Relaxed point defects in Zr7O11N2 (P1)

Each is one defect in a periodic cell, named by the atoms that it adds and removes. Nearby atoms may have rearranged, and its site needn't be the most stable one. Unless it was free, the lattice is the bulk crystal's, which may come from another functional.

Zr in place of one O atom (N8O43Zr29, charge +4, atomic moments summing to 1.6 μB), loosely relaxed in r2SCAN:
80
Lattice="5.6534 -1.7177 -7.5084 5.6559 -7.7041 0.0214 -10.5046 -7.7316 -0.0682" pbc="T T T"
Zr 11.274 -9.418 -7.454
Zr 0.564 -11.661 -7.192
O -0.46 -8.219 -7.151
O 7.657 -8.206 -7.065
Zr 2.904 -4.059 -7.068
O 4.411 -13.383 -6.956
O 6.829 -5.683 -7.046
O -3.455 -10.807 -6.694
O 4.656 -10.772 -6.689
O -3.265 -8.156 -6.705
O 4.76 -8.039 -6.739
O 1.905 -13.236 -6.372
O 4.351 -5.529 -6.364
Zr 6.249 -9.418 -6.277
Zr -1.809 -14.388 -6.161
Zr 0.535 -6.699 -6.207
O -0.201 -15.881 -6.113
O 2.231 -10.728 -6.066
O 2.174 -8.184 -6.114
O 4.59 -3.03 -6.009
Zr -1.737 -9.447 -5.8
Zr 3.491 -12.238 -5.426
O -0.185 -10.822 -5.434
Zr 5.946 -4.53 -5.401
O 1.886 -3.131 -5.356
Zr 3.748 -7.188 -5.01
Zr -4.294 -7.114 -5.015
O 2.176 -5.88 -5.031
O -0.312 -13.584 -4.907
O -2.823 -13.217 -4.679
O -0.387 -5.454 -4.575
Zr -6.38 -9.55 -4.462
Zr 1.431 -9.606 -4.468
O -0.132 -8.208 -4.539
O 5.31 -8.803 -4.359
O -2.675 -8.253 -4.256
O 8.097 -8.148 -4.296
O -2.36 -10.682 -4.229
O 5.163 -5.932 -3.92
O -2.932 -5.774 -3.929
O -4.951 -11.05 -3.743
O 3.155 -10.945 -3.705
Zr -1.124 -12.227 -3.582
Zr 1.348 -2.09 -3.539
N -5.162 -8.348 -3.441
N 2.756 -8.276 -3.393
Zr 1.313 -4.987 -3.429
Zr -1.303 -7.013 -3.163
Zr -3.606 -14.547 -3.135
O 0.611 -10.676 -2.827
Zr -3.468 -9.622 -2.746
O 3.166 -2.819 -2.687
Zr 4.28 -9.509 -2.566
O 0.484 -13.254 -2.331
O 2.958 -5.551 -2.312
N -2.048 -13.815 -2.153
Zr -5.872 -12.142 -2.159
Zr -3.518 -4.441 -2.202
N 0.368 -6.26 -2.06
O 0.535 -3.479 -2.1
O -1.825 -11.209 -1.839
O -1.597 -8.597 -1.809
O 0.826 -0.857 -1.814
Zr -5.881 -7.289 -1.603
Zr 2.243 -7.315 -1.552
O -4.68 -13.703 -1.381
O -2.266 -5.978 -1.413
O -4.238 -11.104 -1.331
O -1.901 -3.367 -1.264
N -4.201 -8.472 -0.964
Zr -0.28 -10.294 -0.861
N 3.857 -8.469 -0.832
Zr -0.497 -4.819 -0.673
Zr 2.241 -2.549 -0.695
Zr -2.848 -12.578 -0.613
O 1.21 -8.81 -0.487
O -6.867 -8.814 -0.42
N -6.659 -11.503 -0.201
N -4.288 -3.768 -0.215
Zr -2.544 -7.713 -0.057

Zr in place of one O atom (N8O43Zr29, charge +6), loosely relaxed in r2SCAN:
80
Lattice="5.6534 -1.7177 -7.5084 5.6559 -7.7041 0.0214 -10.5046 -7.7316 -0.0682" pbc="T T T"
Zr -4.823 -9.446 -7.506
Zr 3.074 -9.378 -7.436
O 4.435 -13.311 -7.067
O -0.421 -8.188 -7.118
Zr 0.541 -11.722 -7.013
O 7.573 -8.196 -6.972
Zr 3.008 -3.997 -7.05
O 6.848 -5.683 -6.832
O 4.555 -10.763 -6.674
O -3.239 -8.086 -6.686
O -3.326 -10.757 -6.476
O 4.804 -8.077 -6.516
O 1.997 -13.197 -6.258
O 4.341 -5.535 -6.29
Zr 6.195 -9.565 -6.152
Zr 0.603 -6.653 -6.212
O -0.179 -15.912 -6.057
Zr -1.821 -14.417 -6.043
O 2.193 -8.094 -6.022
O 4.709 -3.039 -6.027
O 2.124 -10.696 -5.915
Zr -1.628 -9.326 -5.927
Zr 3.562 -12.192 -5.309
Zr 5.963 -4.514 -5.316
O 2.255 -2.767 -5.26
O -0.464 -10.896 -5.21
Zr -4.22 -7.15 -4.951
O 2.15 -5.75 -4.952
O -0.237 -13.616 -4.886
Zr 3.738 -7.087 -4.876
O -0.446 -5.673 -4.625
O -2.758 -13.082 -4.516
Zr -6.305 -9.558 -4.469
O -0.164 -8.247 -4.526
Zr 1.347 -9.623 -4.344
O 5.621 -10.819 -4.179
O -2.669 -8.607 -4.214
O 8.152 -8.089 -4.115
O 5.476 -8.335 -3.945
O -2.866 -5.908 -3.844
O 5.136 -5.735 -3.809
O -4.824 -10.948 -3.687
O 2.991 -11.005 -3.591
Zr -0.938 -12.375 -3.417
N -5.155 -8.274 -3.371
Zr 1.11 -4.962 -3.412
N 2.686 -8.301 -3.335
Zr 1.428 -2.01 -3.344
Zr -3.638 -14.456 -3.072
Zr -1.305 -7.119 -3.126
O 0.558 -10.743 -2.737
Zr 4.187 -9.53 -2.666
O 3.254 -2.693 -2.606
Zr -3.556 -9.541 -2.507
O -5.121 -5.598 -2.285
O 2.893 -5.512 -2.308
Zr -5.917 -12.115 -2.135
O -1.961 -11.106 -2.072
N -2.006 -13.791 -2.034
N 0.314 -6.26 -2.047
Zr -3.462 -4.477 -2.029
O 0.873 -3.501 -1.844
O -1.634 -8.582 -1.698
Zr -5.939 -7.362 -1.595
O 1.102 -0.84 -1.64
Zr 2.256 -7.236 -1.427
O -4.678 -13.685 -1.346
O -4.319 -11.081 -1.192
O -2.244 -5.983 -1.243
O -1.733 -3.386 -1.231
Zr -0.329 -10.242 -0.884
N 3.907 -8.455 -0.859
N -4.221 -8.487 -0.839
Zr -2.858 -12.501 -0.59
Zr -8.236 -10.287 -0.558
Zr -0.415 -4.857 -0.514
O 1.181 -8.786 -0.373
O -6.799 -8.81 -0.282
N -4.224 -3.689 -0.18
N -6.67 -11.546 -0.093

Zr in place of one O atom (N8O43Zr29, charge -2), loosely relaxed in r2SCAN:
80
Lattice="5.6534 -1.7177 -7.5084 5.6559 -7.7041 0.0214 -10.5046 -7.7316 -0.0682" pbc="T T T"
Zr 0.6 -11.724 -7.194
O -0.487 -8.207 -7.153
Zr 2.996 -3.924 -7.159
O 7.662 -8.254 -7.038
O 4.426 -13.292 -6.885
O 6.87 -5.831 -6.869
O 4.681 -10.7 -6.772
O -3.223 -8.176 -6.723
O 4.743 -8.043 -6.729
O -3.283 -10.756 -6.52
O 1.832 -13.308 -6.442
O 4.262 -5.53 -6.368
Zr 0.551 -6.722 -6.236
O -0.161 -15.859 -6.119
Zr -1.81 -14.404 -6.139
O 2.307 -10.776 -6.069
O 2.142 -8.208 -6.133
O 4.623 -2.973 -6.061
Zr 6.264 -9.426 -6.045
Zr -1.71 -9.45 -5.772
O -0.145 -10.829 -5.472
Zr 5.939 -4.491 -5.495
O 2.187 -3.022 -5.33
Zr 3.833 -11.993 -5.223
Zr 1.358 -14.791 -5.052
Zr 3.766 -7.147 -5.004
O 2.117 -5.893 -5
O -0.304 -13.559 -4.86
O -2.812 -13.123 -4.644
O -0.396 -5.749 -4.597
Zr -6.475 -9.554 -4.522
Zr 1.402 -9.635 -4.499
O -0.18 -8.299 -4.514
O 8.12 -8.063 -4.362
O 5.396 -10.933 -4.252
O -2.731 -8.221 -4.267
O 5.416 -8.337 -4.22
O -2.232 -10.598 -4.092
O -2.879 -5.7 -3.944
O 5.068 -5.743 -3.933
O -4.915 -10.957 -3.81
O 2.89 -10.908 -3.657
Zr -1.167 -12.272 -3.492
Zr 1.182 -4.855 -3.519
N -5.213 -8.309 -3.44
N 2.689 -8.252 -3.443
Zr 1.354 -1.963 -3.364
Zr -1.34 -7.01 -3.133
Zr 6.795 -6.79 -3.133
O 0.524 -10.7 -2.801
Zr -3.57 -9.574 -2.777
Zr 4.236 -9.506 -2.66
O 3.274 -2.765 -2.634
O 2.885 -5.517 -2.361
O -5.187 -5.594 -2.297
Zr -5.931 -12.112 -2.213
Zr -3.565 -4.456 -2.177
N -2.068 -13.857 -2.147
N 0.295 -6.215 -2.066
O 0.842 -3.593 -1.9
O -1.611 -8.623 -1.824
O -1.796 -11.279 -1.745
Zr -5.992 -7.368 -1.642
Zr 2.169 -7.267 -1.574
O -4.683 -13.752 -1.413
O -4.242 -11.122 -1.4
O -2.354 -6.029 -1.41
O -1.876 -3.408 -1.352
N -4.2 -8.496 -0.962
N 3.869 -8.375 -0.93
Zr -0.268 -10.281 -0.836
Zr -2.88 -12.589 -0.591
Zr -0.412 -4.714 -0.616
Zr 2.183 -2.549 -0.619
O 1.247 -8.82 -0.46
O -6.809 -8.842 -0.38
N -6.62 -11.568 -0.191
N -4.271 -3.76 -0.209
Zr -2.521 -7.709 -0.07
Zr 0.045 -0.127 -0.034

Zr in place of one O atom (N8O43Zr29, charge -4), loosely relaxed in r2SCAN:
80
Lattice="5.6534 -1.7177 -7.5084 5.6559 -7.7041 0.0214 -10.5046 -7.7316 -0.0682" pbc="T T T"
Zr 0.557 -11.678 -7.188
Zr 3.015 -3.924 -7.188
O -0.427 -8.255 -7.104
O 7.675 -8.286 -7.028
O 4.463 -13.358 -6.943
O 6.872 -5.86 -6.878
O 4.648 -10.764 -6.755
O -3.251 -8.16 -6.727
O 4.766 -8.072 -6.734
O -3.267 -10.773 -6.527
O 1.959 -13.207 -6.361
O 4.241 -5.558 -6.392
Zr 0.551 -6.709 -6.223
O -0.162 -15.874 -6.104
Zr -1.803 -14.432 -6.144
O 2.274 -10.708 -6.083
O 2.164 -8.181 -6.148
Zr 6.239 -9.485 -6.004
O 4.604 -2.982 -6.043
Zr -1.723 -9.431 -5.786
O -0.151 -10.786 -5.455
Zr 5.936 -4.501 -5.525
Zr 3.611 -12.166 -5.373
O 2.188 -3.051 -5.295
Zr -4.315 -7.113 -5.075
Zr 3.763 -7.156 -5.013
O 2.096 -5.914 -4.973
O -0.287 -13.558 -4.848
O -2.805 -13.175 -4.695
O -0.448 -5.689 -4.616
Zr -6.484 -9.558 -4.498
Zr 1.398 -9.618 -4.481
O -0.16 -8.255 -4.492
O -2.71 -8.221 -4.274
O 8.134 -8.05 -4.347
O 5.428 -10.869 -4.23
O 5.428 -8.295 -4.218
O -2.241 -10.596 -4.117
O 5.015 -5.72 -3.973
O -2.927 -5.744 -3.907
O -4.884 -10.921 -3.84
O 2.894 -10.958 -3.718
Zr 1.166 -4.784 -3.559
Zr -1.289 -12.321 -3.455
N 2.699 -8.261 -3.451
N -5.185 -8.296 -3.438
Zr 1.376 -1.925 -3.344
Zr -3.731 -14.434 -3.154
Zr -1.32 -6.994 -3.126
O 0.571 -10.626 -2.764
Zr -3.546 -9.601 -2.781
Zr 4.253 -9.536 -2.72
O 3.307 -2.767 -2.618
Zr -5.82 -12.147 -2.258
O 2.902 -5.503 -2.347
O 0.436 -13.237 -2.243
Zr -3.565 -4.434 -2.193
N -2.032 -13.988 -2.074
N 0.305 -6.205 -2.079
O 0.859 -3.586 -1.888
O -1.825 -11.221 -1.758
O -1.571 -8.597 -1.819
Zr -5.914 -7.348 -1.63
Zr 2.187 -7.229 -1.575
O -2.342 -6.008 -1.402
O -1.869 -3.411 -1.387
O -4.806 -13.835 -1.318
O -4.302 -11.022 -1.327
N -4.163 -8.478 -0.969
N 3.866 -8.41 -0.952
Zr -0.25 -10.291 -0.833
Zr -2.981 -12.627 -0.737
Zr -0.406 -4.715 -0.632
Zr 2.204 -2.579 -0.616
O -6.799 -8.838 -0.394
O 1.242 -8.816 -0.437
N -4.244 -3.759 -0.202
N -6.606 -11.556 -0.148
Zr -2.495 -7.702 -0.069
Zr 0.026 -0.164 -0.038

Zr in place of one O atom (N8O43Zr29, charge +3, atomic moments summing to 0.8 μB), loosely relaxed in r2SCAN:
80
Lattice="5.6534 -1.7177 -7.5084 5.6559 -7.7041 0.0214 -10.5046 -7.7316 -0.0682" pbc="T T T"
Zr 5.617 -1.723 -7.478
Zr 0.562 -11.668 -7.197
O -0.457 -8.224 -7.143
O 7.644 -8.187 -7.1
Zr 2.9 -4.039 -7.067
O 6.836 -5.692 -7.025
O 4.408 -13.393 -6.945
O -3.429 -10.805 -6.662
O 4.666 -10.775 -6.678
O -3.26 -8.161 -6.706
O 4.761 -8.045 -6.743
O 1.904 -13.244 -6.376
O 4.348 -5.528 -6.362
Zr 6.271 -9.406 -6.277
Zr -1.821 -14.391 -6.164
Zr 0.54 -6.698 -6.194
O -0.194 -15.874 -6.128
O 2.235 -10.734 -6.069
O 2.171 -8.191 -6.119
O 4.606 -3.036 -6.024
Zr -1.739 -9.455 -5.795
Zr 3.495 -12.241 -5.425
O -0.182 -10.822 -5.444
Zr 5.944 -4.537 -5.395
O 1.938 -3.1 -5.372
Zr 3.755 -7.193 -5.016
Zr -4.301 -7.122 -5.02
O 2.176 -5.889 -5.021
O -0.31 -13.584 -4.909
O -2.818 -13.202 -4.671
O -0.377 -5.435 -4.573
Zr -6.408 -9.558 -4.494
Zr 1.441 -9.608 -4.467
O -0.129 -8.206 -4.527
O 8.122 -8.131 -4.383
O 5.318 -8.768 -4.348
O -2.682 -8.249 -4.257
O -2.337 -10.669 -4.201
O 5.159 -5.941 -3.921
O -2.933 -5.774 -3.93
O -4.949 -11.051 -3.748
O 3.163 -10.947 -3.705
Zr -1.139 -12.25 -3.574
Zr 1.344 -2.049 -3.514
N -5.181 -8.353 -3.446
N 2.763 -8.284 -3.4
Zr 1.334 -4.92 -3.438
Zr -3.621 -14.618 -3.159
Zr -1.292 -7.005 -3.153
O 0.62 -10.671 -2.824
Zr -3.492 -9.614 -2.755
O 3.156 -2.842 -2.694
Zr 4.304 -9.511 -2.532
O 0.478 -13.25 -2.331
O 2.96 -5.544 -2.309
N -2.055 -13.867 -2.155
Zr -5.866 -12.148 -2.157
Zr -3.516 -4.439 -2.203
N 0.349 -6.237 -2.059
O 0.521 -3.446 -2.059
O -1.809 -11.241 -1.829
O -1.594 -8.598 -1.808
O 0.776 -0.878 -1.761
Zr -5.885 -7.29 -1.603
Zr 2.213 -7.306 -1.589
O -4.681 -13.701 -1.374
O -2.281 -5.981 -1.411
O -4.229 -11.104 -1.337
O -1.919 -3.367 -1.262
N -4.195 -8.477 -0.967
Zr -0.28 -10.3 -0.854
N 3.829 -8.449 -0.826
Zr -0.481 -4.809 -0.682
Zr 2.228 -2.554 -0.688
Zr -2.852 -12.601 -0.627
O 1.199 -8.807 -0.494
O -6.867 -8.818 -0.433
N -6.653 -11.5 -0.204
N -4.298 -3.77 -0.208
Zr -2.533 -7.716 -0.056

Zr in place of one O atom (N8O43Zr29, charge +1, atomic moments summing to 0.6 μB), loosely relaxed in r2SCAN:
80
Lattice="5.6534 -1.7177 -7.5084 5.6559 -7.7041 0.0214 -10.5046 -7.7316 -0.0682" pbc="T T T"
Zr 0.554 -11.68 -7.217
O -0.472 -8.238 -7.142
O 7.614 -8.21 -7.061
Zr 2.933 -4.001 -7.092
O 6.839 -5.702 -6.987
O 4.412 -13.398 -6.937
O -3.362 -10.803 -6.655
O 4.661 -10.791 -6.667
O -3.264 -8.159 -6.706
O 4.729 -8.068 -6.73
O 1.903 -13.244 -6.38
O 4.355 -5.525 -6.354
Zr -1.847 -14.408 -6.168
Zr 0.54 -6.71 -6.195
O -0.203 -15.874 -6.143
O 2.24 -10.74 -6.076
Zr 6.243 -9.453 -6.146
O 2.158 -8.189 -6.122
O 4.682 -3.029 -6.081
Zr -1.75 -9.456 -5.782
O -0.185 -10.8 -5.496
Zr 3.507 -12.246 -5.413
Zr 5.965 -4.515 -5.404
O 2.183 -3.021 -5.396
Zr 3.764 -7.173 -4.997
Zr -4.34 -7.132 -5.023
O 2.151 -5.871 -5.013
O -0.318 -13.572 -4.907
O -2.829 -13.189 -4.656
O -0.4 -5.511 -4.569
Zr -6.483 -9.603 -4.54
Zr 1.435 -9.607 -4.474
O -0.146 -8.223 -4.52
O 8.117 -8.087 -4.367
O 5.377 -8.437 -4.251
O -2.707 -8.249 -4.26
O -2.301 -10.657 -4.168
O -2.947 -5.773 -3.926
O 5.113 -5.814 -3.893
O -4.918 -10.995 -3.777
O 3.125 -10.943 -3.713
Zr -1.166 -12.288 -3.534
N -5.226 -8.347 -3.454
Zr 1.339 -2.061 -3.525
N 2.731 -8.283 -3.415
Zr 1.308 -4.914 -3.43
Zr -1.303 -7.008 -3.146
Zr 6.813 -6.885 -3.116
O 0.614 -10.666 -2.821
Zr -3.545 -9.595 -2.773
O 3.168 -2.978 -2.745
Zr 4.332 -9.518 -2.611
O 0.474 -13.243 -2.328
O 2.94 -5.585 -2.269
N -2.07 -13.869 -2.162
Zr -5.893 -12.145 -2.195
Zr -3.514 -4.43 -2.195
N 0.328 -6.244 -2.054
O 0.626 -3.49 -1.951
O -1.799 -11.256 -1.802
O -1.581 -8.602 -1.798
O 0.794 -0.865 -1.751
Zr -5.903 -7.305 -1.632
Zr 2.191 -7.334 -1.556
O -4.684 -13.704 -1.373
O -4.236 -11.112 -1.363
O -2.301 -5.996 -1.411
O -1.877 -3.391 -1.289
N -4.189 -8.475 -0.981
N 3.843 -8.453 -0.856
Zr -0.269 -10.304 -0.844
Zr -0.466 -4.825 -0.653
Zr 2.223 -2.575 -0.739
Zr -2.864 -12.61 -0.639
O -6.845 -8.847 -0.534
O 1.206 -8.833 -0.459
N -6.642 -11.517 -0.194
N -4.287 -3.78 -0.211
Zr -2.52 -7.721 -0.052
Zr 5.643 -7.715 0.014

Zr in place of one O atom (N8O43Zr29, charge +5, atomic moments summing to 0.8 μB), loosely relaxed in r2SCAN:
80
Lattice="5.6534 -1.7177 -7.5084 5.6559 -7.7041 0.0214 -10.5046 -7.7316 -0.0682" pbc="T T T"
Zr -4.82 -9.443 -7.525
Zr 3.097 -9.38 -7.43
O 4.437 -13.312 -7.068
O -0.42 -8.196 -7.121
Zr 0.541 -11.723 -7.017
O 7.587 -8.195 -6.952
Zr 2.989 -3.97 -7.034
O 6.855 -5.679 -6.842
O 4.558 -10.766 -6.663
O -3.233 -8.08 -6.692
O -3.307 -10.759 -6.479
O 4.798 -8.062 -6.521
O 2.002 -13.193 -6.261
O 4.339 -5.524 -6.285
Zr 0.603 -6.663 -6.21
O -0.169 -15.904 -6.058
Zr -1.822 -14.413 -6.052
Zr 6.2 -9.555 -6.042
O 2.19 -8.107 -6.024
O 4.733 -3.029 -6.043
O 2.126 -10.695 -5.916
Zr -1.633 -9.333 -5.935
Zr 3.577 -12.178 -5.3
Zr 5.971 -4.515 -5.326
O 2.294 -2.883 -5.264
O -0.463 -10.894 -5.214
Zr -4.218 -7.148 -4.957
O -0.23 -13.609 -4.884
Zr 3.743 -7.091 -4.881
O 2.139 -5.785 -4.944
O -0.447 -5.687 -4.634
O -2.755 -13.082 -4.517
Zr -6.31 -9.568 -4.477
O -0.171 -8.253 -4.527
Zr 1.343 -9.626 -4.343
O 5.559 -10.857 -4.165
O -2.67 -8.611 -4.222
O 8.166 -8.086 -4.142
O 5.438 -8.322 -3.932
O -2.862 -5.909 -3.842
O 5.14 -5.733 -3.814
O -4.8 -10.946 -3.7
O 2.964 -11.006 -3.589
Zr -0.942 -12.378 -3.41
N -5.153 -8.277 -3.377
Zr 1.107 -4.941 -3.428
Zr 1.418 -2.009 -3.37
N 2.666 -8.306 -3.327
Zr -3.645 -14.467 -3.071
Zr -1.299 -7.113 -3.123
O 0.551 -10.738 -2.728
Zr 4.174 -9.527 -2.664
O 3.29 -2.7 -2.612
Zr -3.551 -9.536 -2.51
O -5.122 -5.6 -2.284
O 2.889 -5.51 -2.297
Zr -5.923 -12.105 -2.145
O -1.962 -11.104 -2.071
N -2.004 -13.794 -2.037
N 0.306 -6.251 -2.047
Zr -3.465 -4.473 -2.021
O 0.848 -3.502 -1.839
O -1.626 -8.581 -1.701
Zr -5.933 -7.368 -1.601
O 1.1 -0.813 -1.63
Zr 2.231 -7.234 -1.408
O -4.671 -13.669 -1.347
O -4.319 -11.072 -1.198
O -2.253 -5.987 -1.246
O -1.746 -3.385 -1.235
Zr -0.313 -10.23 -0.863
N 3.905 -8.442 -0.86
N -4.212 -8.481 -0.841
Zr -2.86 -12.494 -0.597
Zr -8.24 -10.279 -0.598
Zr -0.417 -4.851 -0.524
O -6.794 -8.808 -0.294
O 1.186 -8.789 -0.344
N -4.228 -3.7 -0.175
N -6.665 -11.538 -0.097

Zr in place of one O atom (N8O43Zr29, charge -1, atomic moments summing to 0.7 μB), loosely relaxed in r2SCAN:
80
Lattice="5.6534 -1.7177 -7.5084 5.6559 -7.7041 0.0214 -10.5046 -7.7316 -0.0682" pbc="T T T"
Zr 0.626 -11.723 -7.182
O -0.502 -8.191 -7.166
Zr 2.947 -3.943 -7.128
O 7.614 -8.212 -7.049
O 4.425 -13.28 -6.894
O 6.842 -5.738 -6.917
O 4.672 -10.692 -6.772
O -3.377 -10.795 -6.654
O -3.226 -8.179 -6.713
O 4.731 -8.041 -6.712
O 1.837 -13.312 -6.435
O 4.331 -5.497 -6.367
Zr 0.55 -6.724 -6.237
O -0.178 -15.857 -6.137
Zr -1.839 -14.407 -6.132
O 2.309 -10.772 -6.06
O 2.138 -8.198 -6.129
O 4.66 -3.013 -6.094
Zr 6.252 -9.424 -6.04
Zr -1.714 -9.465 -5.789
O -0.143 -10.84 -5.458
Zr 5.948 -4.51 -5.41
O 2.2 -2.997 -5.333
Zr 3.845 -11.994 -5.216
Zr 1.36 -14.781 -5.036
Zr 3.757 -7.139 -4.994
O 2.139 -5.85 -5.013
O -0.318 -13.574 -4.862
O -2.82 -13.148 -4.65
O -0.375 -5.749 -4.597
Zr -6.471 -9.572 -4.541
Zr 1.399 -9.639 -4.494
O -0.198 -8.312 -4.538
O 8.12 -8.074 -4.376
O 5.404 -10.939 -4.254
O -2.733 -8.233 -4.265
O -2.284 -10.634 -4.159
O 5.407 -8.354 -4.218
O 5.075 -5.756 -3.897
O -2.868 -5.709 -3.945
O -4.916 -10.966 -3.802
O 2.895 -10.909 -3.644
Zr -1.157 -12.264 -3.503
Zr 1.2 -4.84 -3.499
N -5.221 -8.323 -3.445
N 2.687 -8.242 -3.442
Zr 1.357 -1.972 -3.362
Zr -1.337 -7.021 -3.155
Zr 6.809 -6.829 -3.103
O 0.523 -10.694 -2.801
Zr -3.57 -9.57 -2.774
Zr 4.238 -9.498 -2.662
O 3.272 -2.811 -2.66
O -5.166 -5.6 -2.314
O 2.881 -5.512 -2.326
N -2.06 -13.833 -2.154
Zr -5.916 -12.127 -2.199
Zr -3.553 -4.451 -2.164
N 0.3 -6.224 -2.074
O 0.781 -3.533 -1.859
O -1.798 -11.257 -1.77
O -1.614 -8.618 -1.828
Zr -6.002 -7.36 -1.651
Zr 2.18 -7.276 -1.564
O -4.68 -13.75 -1.387
O -4.231 -11.122 -1.394
O -2.321 -6.013 -1.405
O -1.839 -3.401 -1.318
N -4.2 -8.494 -0.964
N 3.859 -8.407 -0.901
Zr -0.276 -10.268 -0.844
Zr -8.232 -10.298 -0.719
Zr -2.848 -12.572 -0.583
Zr -0.428 -4.807 -0.643
O 1.239 -8.817 -0.448
O -6.793 -8.839 -0.347
N -6.607 -11.571 -0.186
N -4.274 -3.757 -0.212
Zr -2.531 -7.71 -0.067
Zr 0.022 -0.034 -0.025

Zr in place of one O atom (N8O43Zr29, charge -3, atomic moments summing to 0.7 μB), loosely relaxed in r2SCAN:
80
Lattice="5.6534 -1.7177 -7.5084 5.6559 -7.7041 0.0214 -10.5046 -7.7316 -0.0682" pbc="T T T"
Zr 0.571 -11.685 -7.197
Zr 3.014 -3.921 -7.182
O -0.438 -8.253 -7.121
O 4.447 -13.368 -6.951
O 7.665 -8.284 -7.018
O 6.869 -5.854 -6.865
O 4.644 -10.771 -6.759
O -3.239 -8.154 -6.726
O 4.759 -8.076 -6.733
O -3.273 -10.761 -6.522
O 1.961 -13.206 -6.357
O 4.242 -5.552 -6.384
Zr 0.554 -6.715 -6.229
O -0.161 -15.869 -6.11
Zr -1.812 -14.427 -6.137
O 2.271 -10.708 -6.086
O 2.159 -8.182 -6.146
Zr 6.225 -9.494 -6.005
O 4.611 -2.978 -6.046
Zr -1.717 -9.44 -5.783
O -0.155 -10.818 -5.454
Zr 5.934 -4.497 -5.512
Zr 3.613 -12.158 -5.36
O 2.192 -3.038 -5.299
Zr -4.312 -7.119 -5.068
Zr 3.761 -7.152 -5.009
O 2.093 -5.912 -4.971
O -0.282 -13.557 -4.855
O -2.798 -13.134 -4.668
O -0.449 -5.694 -4.626
Zr -6.481 -9.557 -4.504
Zr 1.401 -9.618 -4.485
O -0.165 -8.267 -4.502
O -2.715 -8.23 -4.275
O 8.151 -8.037 -4.332
O 5.43 -10.868 -4.233
O 5.43 -8.3 -4.219
O -2.231 -10.595 -4.109
O 5.033 -5.727 -3.958
O -2.922 -5.748 -3.907
O -4.888 -10.943 -3.814
O 2.893 -10.96 -3.711
Zr 1.152 -4.793 -3.56
Zr -1.208 -12.283 -3.49
N -5.189 -8.299 -3.441
N 2.693 -8.265 -3.447
Zr 1.377 -1.921 -3.34
Zr -3.722 -14.462 -3.171
Zr -1.322 -7.001 -3.131
O 0.549 -10.664 -2.786
Zr -3.548 -9.591 -2.776
Zr 4.245 -9.534 -2.714
O 3.3 -2.761 -2.615
O 0.451 -13.259 -2.25
O 2.89 -5.505 -2.348
Zr -5.886 -12.13 -2.234
Zr -3.557 -4.445 -2.184
N -2.037 -13.909 -2.108
N 0.301 -6.203 -2.085
O 0.859 -3.588 -1.889
O -1.829 -11.229 -1.772
O -1.581 -8.601 -1.821
Zr -5.944 -7.355 -1.636
Zr 2.176 -7.239 -1.566
O -4.748 -13.798 -1.353
O -2.34 -6.011 -1.4
O -1.869 -3.408 -1.378
O -4.278 -11.07 -1.344
N -4.178 -8.484 -0.974
N 3.869 -8.396 -0.949
Zr -0.258 -10.292 -0.841
Zr -2.931 -12.613 -0.682
Zr -0.407 -4.718 -0.626
Zr 2.193 -2.57 -0.607
O -6.8 -8.841 -0.39
O 1.235 -8.817 -0.446
N -6.608 -11.564 -0.158
N -4.252 -3.756 -0.205
Zr -2.5 -7.702 -0.071
Zr 0.029 -0.154 -0.043

Zr in place of one N atom (N7O44Zr29, charge +1), loosely relaxed in r2SCAN:
80
Lattice="5.6534 -1.7177 -7.5084 5.6559 -7.7041 0.0214 -10.5046 -7.7316 -0.0682" pbc="T T T"
Zr 5.643 -1.743 -7.498
Zr 3.299 -9.394 -7.385
Zr 2.994 -3.915 -7.193
O -0.564 -8.211 -7.111
O 4.448 -13.355 -7.025
O 7.603 -8.298 -7.046
Zr 0.37 -12.024 -6.925
O 6.837 -5.72 -6.934
O -3.416 -10.842 -6.742
O -3.259 -8.183 -6.713
O 4.803 -10.78 -6.631
O 4.83 -8.103 -6.605
O 4.341 -5.484 -6.359
O 2.012 -13.297 -6.337
Zr -1.937 -14.498 -6.194
O 2.263 -10.77 -6.206
Zr 0.592 -6.671 -6.237
O -0.261 -15.884 -6.113
O 2.179 -8.165 -6.078
O 4.661 -2.984 -6.026
Zr -1.741 -9.395 -5.719
Zr 6.335 -9.443 -5.669
O -0.132 -10.693 -5.472
Zr 3.62 -12.206 -5.403
Zr 5.978 -4.509 -5.41
O 2.163 -3.176 -5.42
O -0.257 -13.369 -5.137
Zr -4.373 -7.172 -5.085
Zr 3.724 -7.079 -4.927
O 2.101 -5.861 -4.933
O -0.327 -5.51 -4.685
O -2.821 -13.349 -4.628
O -0.141 -8.25 -4.563
Zr 1.477 -9.627 -4.531
Zr -6.564 -9.579 -4.416
O 7.923 -8.261 -4.433
O -2.355 -10.848 -4.338
O -2.76 -8.325 -4.186
O 5.361 -8.255 -4.161
O 5.641 -10.696 -4.126
O 5.161 -5.795 -3.877
O -2.827 -5.744 -3.886
O 3.038 -10.903 -3.769
O -4.997 -11.063 -3.746
Zr 1.32 -4.491 -3.573
Zr -1.16 -12.396 -3.498
N 2.776 -8.323 -3.413
N -5.317 -8.352 -3.348
Zr -1.06 -6.961 -3.234
Zr 6.775 -6.975 -3.106
O 0.567 -10.689 -2.834
Zr -3.434 -9.969 -2.796
O 3.029 -2.964 -2.772
Zr 4.454 -9.549 -2.735
Zr -3.609 -7.206 -2.402
O 2.944 -5.548 -2.411
O 0.493 -13.316 -2.346
N -2.096 -13.811 -2.168
Zr -5.937 -12.174 -2.201
Zr -3.51 -4.325 -2.203
N 0.419 -6.145 -2.11
O -1.855 -11.197 -1.863
O 0.633 -3.527 -1.802
O -1.741 -8.527 -1.746
O 0.962 -0.843 -1.736
Zr 2.209 -7.278 -1.59
Zr -6.196 -7.371 -1.48
O -4.676 -13.688 -1.375
O -1.832 -3.342 -1.355
O -2.233 -5.894 -1.292
O -4.311 -11.015 -1.219
N 3.949 -8.428 -0.944
Zr -0.231 -10.227 -0.847
Zr 2.146 -2.584 -0.798
Zr -2.868 -12.569 -0.617
O 1.286 -8.856 -0.587
Zr -0.452 -4.864 -0.638
O -6.732 -9.005 -0.429
N -6.745 -11.631 -0.24
N -4.259 -3.749 -0.233
